Relaxed structures from a DFT study of an O vacancy near the interface of amorphous Al2O3 on amorphous InGa3Zn2O8

They can include metastable forms and reference structures, such as a clean host or a free molecule. Learned potentials proposed many of the starting structures, and made any amorphous part.

A periodic cell (Al52Ga30In10O157Zn20), relaxed in r2SCAN:
269
Lattice="11 0 0 0 11 0 0 0 25.3497" pbc="T T T"
Ga 8.366 3.89 0.233
O 7.856 9.354 0.235
O 0.261 9.905 0.278
In 2.517 3.901 0.415
Zn 3.535 0.664 0.561
Zn 7.505 0.299 0.685
O 5.589 7.188 0.767
Ga 9.572 9.082 0.949
Ga 5.526 5.213 0.96
Ga 3.429 7.336 1.001
O 5.795 3.178 1.212
O 3.67 5.463 1.182
O 8.949 5.458 1.151
O 1.506 7.733 1.208
In 10.986 6.182 1.268
O 2.969 2.262 1.629
O 8.98 2.814 1.619
O 0.367 0.974 1.745
Zn 10.925 2.859 1.683
O 3.277 10.114 1.677
Zn 1.431 9.722 1.904
O 8.975 10.547 2.138
O 6.259 0.324 2.181
O 0.78 4.449 2.325
O 9.858 7.785 2.336
Ga 6.027 2.068 2.613
O 6.002 5.493 2.796
Zn 8.293 6.387 2.765
O 3.915 7.838 2.774
Ga 10.286 0.377 3.144
O 7.253 7.984 3.108
Zn 8.678 3.659 3.282
Ga 5.609 7.276 3.299
Ga 2.812 1.997 3.416
Ga 3.85 9.858 3.403
In 7.283 10 3.472
O 0.37 9.829 3.599
O 4.634 2.525 3.849
O 7.265 2.425 3.943
Zn 4.766 4.56 3.896
O 0.949 6.706 3.86
Ga 10.714 8.065 3.961
O 2.853 0.328 4.088
Ga 1.269 4.799 4.071
O 10.007 1.846 4.277
O 8.713 5.226 4.303
Zn 2.793 7.132 4.322
O 5.403 9.776 4.385
O 1.761 2.933 4.56
O 3.106 5.204 4.672
O 8.65 10.667 4.935
O 2.939 8.909 5.032
O 5.143 7.219 5.136
Zn 1.606 10.348 5.12
Ga 8.31 1.509 5.21
Ga 5.485 2.434 5.549
O 5.899 4.245 5.61
O 10.053 7.992 5.641
O 0.53 4.69 5.819
Zn 10.704 2.903 5.856
Ga 4.608 8.853 5.952
O 6.655 1.143 6.129
In 7.809 4.982 6.21
Zn 4.809 5.852 6.385
O 8.759 2.859 6.488
In 2.449 3.848 6.517
Zn 10.762 6.318 6.6
O 4.044 2.413 6.727
In 9.128 9.561 6.69
O 0.583 10.291 6.698
O 4.536 10.44 6.992
O 7.097 9.155 7.218
O 0.955 2.46 7.436
Ga 6.314 10.8 7.39
O 9.2 5.725 7.481
O 1.359 7.038 7.478
O 6.32 6.002 7.625
O 3.661 5.072 7.732
Zn 1.507 0.596 7.759
O 4.226 8.039 7.769
Ga 0.881 8.736 7.767
O 8.858 0.252 8.069
Ga 4.439 1.906 8.443
O 10.132 8.833 8.445
In 8.03 2.213 8.461
O 6.12 1.152 8.707
Zn 2.923 6.699 8.685
Ga 3.863 9.77 8.669
In 6.189 7.806 8.767
O 3.139 0.727 8.893
Ga 5.447 4.815 8.918
O 2.04 9.494 8.936
O 7.127 3.991 9.069
Ga 0.373 2.743 9.211
Zn 8.784 5.135 9.253
O 9.646 3.217 9.51
O 5.487 9.686 9.633
O 0.258 0.874 9.7
O 4.508 3.277 9.661
O 1.646 3.943 9.803
Ga 9.591 10.944 9.773
O 4.876 6.287 9.937
O 7.81 7.258 9.946
Ga 9.524 7.885 9.885
O 10.148 6.234 10.315
Zn 1.914 0.048 10.371
Zn 6.28 0.239 10.573
O 8.204 0.999 10.558
O 2.243 6.917 10.664
Ga 3.098 3.327 10.829
O 9.8 9.467 10.944
In 0.814 5.413 11.153
O 3 9.835 11.354
O 2.451 1.747 11.544
In 9.135 2.606 11.637
Zn 7.777 6.315 11.729
Ga 4.36 6.396 11.723
Ga 2.212 8.322 11.921
O 10.991 3.55 11.965
O 3.519 4.672 12.039
O 5.304 1.04 12.062
O 8.214 4.481 12.13
O 6.022 6.943 12.371
Zn 3.668 0.18 12.575
O 10.294 1.119 12.803
Ga 1.081 1.548 12.825
Ga 9.837 9.088 12.778
O 8.462 7.856 12.923
O 3.479 7.488 13.015
O 0.62 8.319 12.966
O 0.677 5.633 13.268
Ga 6.179 1.887 13.401
Ga 6.701 8.266 13.509
O 1.949 0.062 13.552
O 8.028 2.131 13.607
O 5.995 3.702 13.656
Al 0.082 4.054 13.688
Al 7.834 4.112 13.821
Zn 4.119 4.173 13.773
O 6.561 10.062 13.775
O 1.314 2.853 14.067
Al 0.727 7.047 14.249
O 9.723 10.053 14.332
Ga 9.446 0.981 14.557
O 9.559 4.039 14.577
O 7.514 5.632 14.774
Al 3.745 7.518 14.851
O 4.223 5.727 15.035
O 5.539 1.39 15.119
O 5.793 7.641 15.088
O 3.347 9.313 15.124
Al 1.986 10.486 15.205
O 2.091 6.803 15.283
O 10.327 7.297 15.253
Al 6.496 10.87 15.317
O 3.319 3.446 15.508
Al 5.904 5.817 15.627
Al 8.778 6.516 15.743
Al 9.959 9.023 15.78
O 8.114 0.364 15.903
O 10.564 1.915 15.868
Al 1.479 2.526 15.851
Al 2.564 5.139 15.89
O 2.313 0.976 16.071
O 0.868 4.292 16.089
O 8.321 8.268 16.096
O 0.619 9.704 16.117
Al 4.826 2.721 16.178
Al 9.9 3.591 16.387
O 5.874 4.149 16.48
O 5.754 9.834 16.51
Al 6.632 8.259 16.735
Al 4.087 9.387 16.756
O 8.181 2.869 16.94
O 9.058 5.194 16.916
O 4.117 7.668 17.014
O 6.778 6.417 17.154
Al 7.402 4.41 17.362
Al 8.098 1.208 17.481
O 2.711 5.323 17.629
O 4.401 1.957 17.667
O 2.919 10.209 17.666
O 1.633 2.565 17.832
Al 1.153 9.645 17.886
Al 2.76 1.042 17.953
O 10.393 3.485 18.225
Al 2.957 6.996 18.161
O 1.493 7.953 18.238
O 6.654 0.623 18.314
Al 1.272 4.37 18.277
O 10.36 9.166 18.391
O 6.942 8.578 18.461
O 9.463 0.845 18.554
Al 0.023 1.843 18.628
O 0.215 5.758 18.622
O 1.006 0.266 18.692
Al 7.349 6.87 18.918
Al 9.563 5.076 18.973
Al 10.843 7.466 19.013
O 7.604 4.794 19.076
O 9.085 6.877 19.083
Al 5.252 1.561 19.209
Al 6.507 10.101 19.4
Al 9.604 10.325 19.502
O 3.541 0.923 19.673
O 4.847 9.381 19.684
O 3.562 6.831 19.793
O 6.041 2.953 20.114
O 1.977 4.28 20.053
O 6.058 6.47 20.07
O 8.079 10.045 20.293
O 0.505 1.955 20.354
Al 6.233 4.734 20.511
Al 1.152 0.237 20.622
O 5.902 0.502 20.622
Al 4.997 7.842 20.648
O 2.148 9.702 20.568
O 9.861 4.721 20.699
O 0.239 7.514 20.747
Al 3.825 10.444 20.685
Al 3.033 5.511 20.817
O 10.555 10.5 20.979
Al 1.418 3.097 21.256
O 4.472 4.639 21.401
Al 6.658 1.887 21.463
Al 1.809 8.15 21.545
Al 0.129 5.827 21.569
O 6.318 8.54 21.681
O 1.897 6.27 21.936
O 3.671 8.227 21.896
Al 7.658 9.546 21.94
O 8.334 2.356 21.973
O 7.259 4.896 22.036
Al 8.946 4.228 22.159
O 2.772 2.524 22.28
O 0.516 4.037 22.412
O 4.03 10.943 22.458
Al 4.224 3.428 22.683
Al 10.592 10.064 22.687
Al 2.457 0.783 22.829
O 9.851 6.009 22.808
O 9.138 8.985 22.766
O 7.215 0.061 22.915
O 5.717 2.482 22.85
O 0.916 8.892 23.063
Al 8.527 1.353 23.448
Al 6.622 5.758 23.457
O 5.053 6.392 23.483
Al 4.283 7.926 23.492
Al 5.454 10.813 23.529
Al 9.286 7.414 23.614
O 10.082 0.478 23.809
O 9.322 3.749 23.947
Al 0.084 3.983 24.08
O 7.623 7.083 24.096
O 5.437 9.154 24.183
O 4.134 3.528 24.448
O 2.103 0.532 24.54
O 2.944 8.012 24.642
Al 5.769 2.606 24.772
O 6.692 4.566 24.834
Al 1.132 8.4 24.808
O 5.187 0.874 24.912
O 7.603 1.909 24.87
O 0.967 5.175 25.014
O 10.345 7.701 25.004
O 0.55 2.599 25.083
Al 6.623 8.191 25.096
Al 0.457 0.757 25.209

A periodic cell (Al52Ga30In10O157Zn20, charge +1, net moment 1 μB), relaxed in r2SCAN:
269
Lattice="11 0 0 0 11 0 0 0 25.3497" pbc="T T T"
Ga 8.366 3.889 0.226
O 7.871 9.351 0.219
O 0.252 9.902 0.284
In 2.501 3.902 0.441
Zn 3.538 0.657 0.61
Zn 7.573 0.317 0.728
O 5.583 7.17 0.758
Ga 5.52 5.203 0.972
Ga 3.425 7.333 1.007
Ga 9.572 9.069 0.956
O 8.951 5.456 1.13
O 5.765 3.171 1.212
O 3.664 5.458 1.181
O 1.502 7.732 1.208
In 10.991 6.174 1.282
O 2.949 2.248 1.636
O 8.97 2.806 1.606
Zn 10.916 2.844 1.698
O 3.268 10.086 1.669
O 0.35 0.961 1.754
Zn 1.419 9.717 1.922
O 8.972 10.543 2.135
O 6.261 0.32 2.17
O 0.792 4.431 2.318
O 9.854 7.774 2.332
Ga 6.018 2.061 2.614
O 6.002 5.487 2.8
Zn 8.284 6.376 2.757
O 3.915 7.825 2.777
O 7.246 7.985 3.075
Ga 10.273 0.364 3.17
Zn 8.68 3.644 3.282
Ga 5.609 7.27 3.312
Ga 2.808 1.989 3.43
Ga 3.841 9.835 3.402
In 7.273 9.996 3.478
O 0.359 9.817 3.605
O 0.942 6.692 3.835
O 7.263 2.419 3.93
O 4.628 2.515 3.851
Zn 4.769 4.553 3.906
Ga 10.707 8.049 3.964
O 2.84 0.309 4.071
Ga 1.268 4.786 4.072
O 9.999 1.861 4.267
O 8.712 5.221 4.29
Zn 2.783 7.119 4.325
O 5.397 9.762 4.378
O 1.755 2.925 4.567
O 3.103 5.198 4.667
O 8.671 10.671 4.912
O 2.937 8.896 5.028
O 5.152 7.212 5.143
Zn 1.607 10.337 5.125
Ga 8.303 1.51 5.207
Ga 5.476 2.424 5.554
O 5.899 4.233 5.609
O 10.046 7.984 5.64
O 0.527 4.69 5.816
Zn 10.695 2.906 5.864
Ga 4.607 8.846 5.956
O 6.648 1.124 6.108
In 7.808 4.983 6.201
Zn 4.81 5.844 6.389
O 8.748 2.858 6.483
In 2.442 3.848 6.526
Zn 10.763 6.316 6.61
O 4.035 2.409 6.726
In 9.129 9.563 6.683
O 0.582 10.291 6.698
O 4.53 10.438 6.985
O 7.097 9.153 7.202
O 0.949 2.46 7.436
Ga 6.309 10.795 7.391
O 9.198 5.719 7.475
O 1.362 7.04 7.473
O 6.324 5.994 7.622
O 3.658 5.071 7.73
Zn 1.505 0.599 7.758
O 4.229 8.038 7.767
Ga 0.881 8.737 7.769
O 8.856 0.254 8.059
Ga 4.436 1.907 8.443
O 10.129 8.833 8.437
In 8.029 2.216 8.459
O 6.121 1.158 8.695
Zn 2.929 6.701 8.677
Ga 3.862 9.772 8.666
In 6.193 7.804 8.758
O 3.138 0.727 8.892
Ga 5.457 4.815 8.925
O 2.04 9.493 8.938
O 7.133 3.991 9.088
Ga 0.374 2.747 9.213
Zn 8.785 5.136 9.25
O 9.646 3.217 9.504
O 5.496 9.693 9.615
O 0.257 0.877 9.7
O 4.513 3.279 9.658
O 1.652 3.95 9.789
Ga 9.591 10.945 9.761
O 4.884 6.29 9.932
O 7.81 7.253 9.943
Ga 9.522 7.883 9.874
O 10.156 6.237 10.302
Zn 1.911 0.052 10.369
Zn 6.283 0.242 10.564
O 8.204 0.999 10.552
O 2.264 6.926 10.663
Ga 3.102 3.337 10.821
O 9.795 9.468 10.93
In 0.827 5.424 11.133
O 3.008 9.847 11.35
O 2.454 1.763 11.545
In 9.127 2.61 11.624
Zn 7.766 6.313 11.724
Ga 4.35 6.407 11.712
O 10.993 3.552 11.936
Ga 2.216 8.336 11.915
O 3.515 4.682 12.033
O 5.312 1.044 12.056
O 8.22 4.484 12.141
O 6.015 6.943 12.375
Zn 3.667 0.201 12.561
O 10.293 1.148 12.812
Ga 1.081 1.578 12.82
Ga 9.83 9.087 12.756
O 8.459 7.854 12.919
O 3.475 7.497 13.016
O 0.622 8.332 12.958
O 0.671 5.64 13.251
Ga 6.181 1.886 13.4
O 1.946 0.084 13.54
Ga 6.698 8.268 13.506
O 8.028 2.14 13.619
Al 0.056 4.065 13.646
O 5.991 3.7 13.669
Al 7.831 4.111 13.828
Zn 4.12 4.186 13.763
O 6.565 10.062 13.786
O 1.289 2.884 14.076
Al 0.732 7.052 14.231
O 9.704 10.065 14.303
Ga 9.444 0.996 14.555
O 9.566 4.056 14.587
O 7.512 5.628 14.787
Al 3.744 7.524 14.846
O 4.223 5.732 15.037
O 5.545 1.389 15.121
O 5.794 7.646 15.094
O 3.342 9.321 15.122
O 10.326 7.298 15.229
Al 1.98 10.493 15.181
O 2.087 6.804 15.28
Al 6.504 10.872 15.324
O 3.316 3.449 15.506
Al 5.902 5.821 15.633
Al 8.789 6.51 15.731
Al 9.94 9.022 15.727
Al 1.468 2.537 15.849
O 8.123 0.366 15.918
O 10.562 1.924 15.887
Al 2.577 5.147 15.891
O 2.299 0.981 16.06
O 8.324 8.262 16.092
O 0.601 9.702 16.088
Al 4.832 2.728 16.161
O 0.879 4.298 16.159
Al 9.903 3.603 16.394
O 5.873 4.152 16.49
O 5.759 9.841 16.526
Al 6.635 8.258 16.734
Al 4.087 9.398 16.751
O 9.065 5.208 16.931
O 8.189 2.882 16.951
O 4.116 7.681 17.014
O 6.774 6.418 17.168
Al 7.404 4.424 17.366
Al 8.111 1.22 17.49
O 4.404 1.946 17.647
O 2.724 5.339 17.631
O 2.908 10.216 17.659
O 1.633 2.555 17.847
Al 1.13 9.638 17.833
Al 2.767 1.05 17.918
O 10.399 3.497 18.249
Al 1.264 4.391 18.237
Al 2.958 7.01 18.159
O 6.668 0.638 18.34
O 1.5 7.978 18.267
O 10.362 9.178 18.425
O 6.968 8.58 18.462
O 9.47 0.868 18.584
Al 0.031 1.86 18.626
O 0.218 5.78 18.636
O 0.988 0.249 18.661
Al 7.352 6.869 18.928
Al 9.569 5.086 18.987
Al 10.843 7.483 19.041
O 7.607 4.794 19.087
O 9.087 6.881 19.131
Al 5.246 1.58 19.188
Al 6.516 10.09 19.377
Al 9.611 10.344 19.525
O 3.503 0.955 19.672
O 4.848 9.377 19.659
O 3.554 6.852 19.796
O 1.975 4.303 20.041
O 6.04 2.939 20.118
O 6.05 6.467 20.071
O 8.078 10.085 20.311
O 0.579 1.917 20.377
Al 1.183 0.217 20.486
Al 6.232 4.729 20.506
O 5.818 0.484 20.622
Al 4.984 7.842 20.639
O 9.883 4.708 20.711
O 2.226 9.811 20.712
Al 3.951 10.52 20.688
Al 3.029 5.53 20.812
O 0.26 7.55 20.774
O 10.611 10.519 21
Al 1.435 3.131 21.237
O 4.453 4.627 21.386
Al 6.637 1.863 21.471
Al 0.137 5.834 21.583
Al 1.834 8.169 21.585
O 6.301 8.551 21.665
O 3.681 8.205 21.912
Al 7.639 9.542 21.939
O 8.32 2.343 21.953
O 7.254 4.889 22.033
O 1.899 6.277 21.95
O 2.776 2.47 22.243
Al 8.934 4.219 22.15
O 0.555 4.032 22.425
O 4.069 10.939 22.489
Al 4.217 3.433 22.678
Al 10.54 10.015 22.692
O 5.703 2.483 22.849
O 9.85 5.988 22.818
O 9.112 8.948 22.75
O 7.205 0.067 22.9
Al 2.595 0.81 22.922
O 0.927 8.944 23.077
Al 8.536 1.372 23.444
Al 6.613 5.738 23.463
O 5.04 6.354 23.475
Al 4.29 7.896 23.505
Al 9.272 7.385 23.629
Al 5.485 10.791 23.577
O 10.094 0.466 23.771
O 9.318 3.704 23.926
Al 0.081 3.967 24.083
O 7.612 7.061 24.105
O 5.449 9.129 24.192
O 4.091 3.5 24.436
O 2.086 0.513 24.543
O 2.942 8.005 24.641
Al 5.752 2.603 24.776
O 6.683 4.539 24.831
Al 1.132 8.404 24.82
O 5.149 0.879 24.91
O 7.593 1.886 24.866
O 0.952 5.161 25.021
O 10.351 7.699 24.992
O 0.538 2.577 25.081
Al 6.635 8.179 25.12
Al 0.442 0.745 25.229

A periodic cell (Al52Ga30In10O157Zn20), relaxed in r2SCAN:
269
Lattice="11 0 0 0 11 0 0 0 25.3497" pbc="T T T"
Ga 8.389 3.935 0.211
O 7.905 9.325 0.187
O 0.32 9.897 0.242
In 2.401 3.835 0.537
O 5.561 7.071 0.691
Zn 7.722 0.365 0.785
Zn 3.543 0.571 0.784
Ga 9.604 9.054 0.938
Ga 5.502 5.145 1.013
Ga 3.413 7.275 1.022
O 3.646 5.385 1.107
O 8.965 5.474 1.097
O 5.697 3.112 1.172
O 1.505 7.71 1.208
In 0.019 6.149 1.33
O 8.902 2.778 1.548
O 3.302 9.926 1.648
O 2.975 2.19 1.686
Zn 10.839 2.769 1.746
O 0.362 0.912 1.761
Zn 1.415 9.694 1.936
O 6.245 0.293 2.07
O 9.006 10.532 2.098
O 0.824 4.339 2.286
O 9.855 7.768 2.32
Ga 5.986 2.019 2.604
O 5.989 5.429 2.812
Zn 8.299 6.376 2.751
O 3.923 7.71 2.792
O 7.204 7.976 2.926
Ga 10.277 0.315 3.225
Zn 8.68 3.591 3.287
Ga 5.626 7.214 3.363
Ga 3.841 9.726 3.41
In 7.27 9.978 3.446
Ga 2.809 1.94 3.489
O 0.376 9.769 3.613
O 0.923 6.626 3.742
O 7.265 2.37 3.876
O 4.628 2.46 3.869
O 2.834 0.221 4.014
Zn 4.771 4.503 3.959
Ga 10.708 8.003 3.966
Ga 1.263 4.72 4.066
O 9.986 1.904 4.206
O 8.711 5.207 4.247
Zn 2.747 7.061 4.345
O 5.414 9.696 4.349
O 1.74 2.876 4.593
O 3.086 5.161 4.66
O 8.74 10.663 4.832
O 2.974 8.828 5.029
Zn 1.638 10.274 5.143
Ga 8.294 1.49 5.189
O 5.234 7.166 5.18
Ga 5.46 2.372 5.59
O 5.907 4.179 5.619
O 10.045 7.942 5.634
O 0.509 4.682 5.796
Zn 10.679 2.891 5.872
Ga 4.662 8.807 5.973
O 6.645 1.049 6.054
In 7.83 4.976 6.181
Zn 4.844 5.797 6.421
O 8.724 2.845 6.462
In 2.423 3.856 6.563
Zn 10.774 6.3 6.635
O 3.999 2.375 6.729
In 9.136 9.548 6.666
O 0.616 10.268 6.713
O 4.55 10.416 6.973
O 7.092 9.113 7.156
O 0.93 2.465 7.436
Ga 6.337 10.772 7.412
O 9.213 5.687 7.486
O 1.381 7.024 7.474
O 6.364 5.942 7.644
Zn 1.53 0.625 7.712
O 3.672 5.057 7.75
O 4.26 8.013 7.761
Ga 0.899 8.722 7.799
O 8.808 0.233 8.053
Ga 4.423 1.893 8.449
O 10.136 8.822 8.434
In 8.028 2.236 8.462
O 6.121 1.17 8.674
Zn 2.956 6.697 8.669
Ga 3.878 9.755 8.656
In 6.223 7.785 8.75
O 3.132 0.691 8.887
Ga 5.497 4.794 8.971
O 2.076 9.412 8.992
Ga 0.38 2.737 9.22
O 7.159 3.984 9.229
Zn 8.798 5.142 9.268
O 9.657 3.221 9.513
O 5.526 9.697 9.592
O 0.248 0.869 9.713
O 4.524 3.261 9.67
O 1.661 3.957 9.783
Ga 9.573 10.947 9.754
O 4.911 6.29 9.935
Ga 9.539 7.881 9.879
O 7.828 7.243 9.96
Zn 1.887 0.009 10.343
O 10.189 6.243 10.316
Zn 6.289 0.253 10.555
O 8.196 1.006 10.566
O 2.342 6.933 10.709
Ga 3.108 3.348 10.816
O 9.797 9.469 10.934
In 0.865 5.435 11.126
O 3.019 9.877 11.379
O 2.451 1.784 11.545
In 9.105 2.641 11.601
Zn 7.734 6.322 11.728
Ga 4.303 6.448 11.686
O 0.004 3.552 11.938
Ga 2.218 8.374 11.932
O 3.502 4.702 12.034
O 5.316 1.078 12.053
O 8.238 4.514 12.188
O 5.984 6.972 12.379
Zn 3.639 0.281 12.535
Ga 9.815 9.097 12.747
O 10.267 1.198 12.833
Ga 1.052 1.641 12.787
O 3.458 7.52 13.049
O 8.448 7.86 12.954
O 0.623 8.363 12.981
O 0.673 5.658 13.258
Ga 6.177 1.921 13.391
O 1.908 0.142 13.527
Ga 6.682 8.299 13.488
Al 0.035 4.091 13.63
O 8.017 2.178 13.667
O 5.984 3.731 13.712
Zn 4.117 4.23 13.753
O 6.575 10.09 13.798
Al 7.834 4.124 13.858
O 1.262 2.917 14.096
Al 0.74 7.071 14.23
O 9.68 10.093 14.291
Ga 9.439 1.029 14.556
O 9.576 4.096 14.623
O 7.514 5.639 14.824
Al 3.733 7.551 14.852
O 5.55 1.423 15.125
O 4.22 5.761 15.06
O 5.796 7.677 15.101
O 3.315 9.357 15.117
Al 1.957 10.531 15.144
O 10.332 7.321 15.232
O 2.079 6.825 15.308
Al 6.513 10.915 15.321
O 3.31 3.478 15.513
Al 5.9 5.857 15.641
Al 8.8 6.534 15.728
Al 9.926 9.045 15.692
O 8.132 0.395 15.942
O 10.56 1.95 15.927
Al 1.457 2.557 15.852
Al 2.585 5.168 15.904
O 2.292 0.998 16.063
Al 4.843 2.771 16.14
O 8.33 8.283 16.107
O 0.582 9.733 16.066
O 0.886 4.319 16.218
Al 9.914 3.635 16.413
O 5.87 4.193 16.516
O 5.752 9.888 16.52
Al 6.628 8.302 16.72
Al 4.077 9.45 16.724
O 8.196 2.926 16.978
O 9.079 5.25 16.959
O 4.114 7.734 17.003
O 6.769 6.464 17.182
Al 7.408 4.473 17.368
Al 8.127 1.26 17.5
O 4.412 1.98 17.625
O 2.733 5.377 17.649
O 2.911 10.24 17.677
Al 1.116 9.661 17.787
Al 2.788 1.081 17.897
O 1.638 2.568 17.869
Al 2.952 7.063 18.131
Al 1.256 4.42 18.227
O 6.674 0.685 18.344
O 10.408 3.526 18.283
O 1.488 8.017 18.251
O 10.364 9.214 18.45
O 6.953 8.646 18.453
O 0.97 0.261 18.623
O 9.469 0.91 18.633
Al 0.045 1.894 18.645
O 0.221 5.818 18.651
Al 7.359 6.941 18.914
Al 9.57 5.13 18.994
O 7.614 4.854 19.089
Al 10.851 7.522 19.055
Al 5.247 1.64 19.168
O 9.091 6.931 19.16
Al 6.512 10.155 19.376
Al 9.6 10.367 19.545
O 3.51 1.007 19.654
O 4.861 9.467 19.748
O 3.534 6.947 19.775
O 1.961 4.318 20.032
O 6.039 3.022 20.068
O 6.057 6.551 20.056
O 8.068 10.084 20.326
Al 1.178 0.184 20.387
O 0.668 1.879 20.425
Al 6.247 4.811 20.457
O 5.837 0.588 20.63
O 9.892 4.718 20.711
Al 3.007 5.587 20.732
Al 4.973 7.901 20.657
O 0.302 7.576 20.782
Al 3.972 10.655 20.761
O 2.26 9.933 20.86
O 10.637 10.525 21.014
Al 1.523 3.123 21.259
O 4.46 4.721 21.26
Al 6.61 1.993 21.44
Al 0.161 5.829 21.58
Al 1.861 8.195 21.633
O 6.281 8.542 21.748
O 1.917 6.267 21.944
Al 7.658 9.495 21.942
O 8.3 2.33 21.954
O 7.263 4.909 22.005
O 3.693 8.18 21.959
Al 8.944 4.233 22.149
O 2.91 2.498 22.186
O 0.586 4.003 22.426
O 4.147 0.024 22.52
Al 4.233 3.668 22.645
O 9.131 8.889 22.723
Al 10.541 9.971 22.704
O 5.692 2.642 22.826
O 9.867 5.975 22.814
O 7.23 10.974 22.936
O 0.937 8.928 23.088
Al 8.518 1.298 23.414
O 4.974 6.155 23.434
Al 3.403 1.34 23.535
Al 6.615 5.696 23.468
Al 4.296 7.761 23.536
Al 9.272 7.352 23.649
Al 5.538 10.632 23.551
O 10.105 0.44 23.732
O 9.311 3.709 23.91
Al 0.081 3.959 24.082
O 7.598 7.02 24.105
O 5.436 9.023 24.244
O 3.901 3.222 24.366
O 2.178 0.633 24.554
O 2.934 7.899 24.631
O 4.941 0.905 24.702
O 7.53 1.805 24.808
Al 5.791 2.588 24.752
O 6.66 4.47 24.812
Al 1.148 8.368 24.824
O 0.935 5.157 25.022
O 10.362 7.694 24.987
O 0.504 2.572 25.101
Al 0.521 0.741 25.224
Al 6.666 8.136 25.188
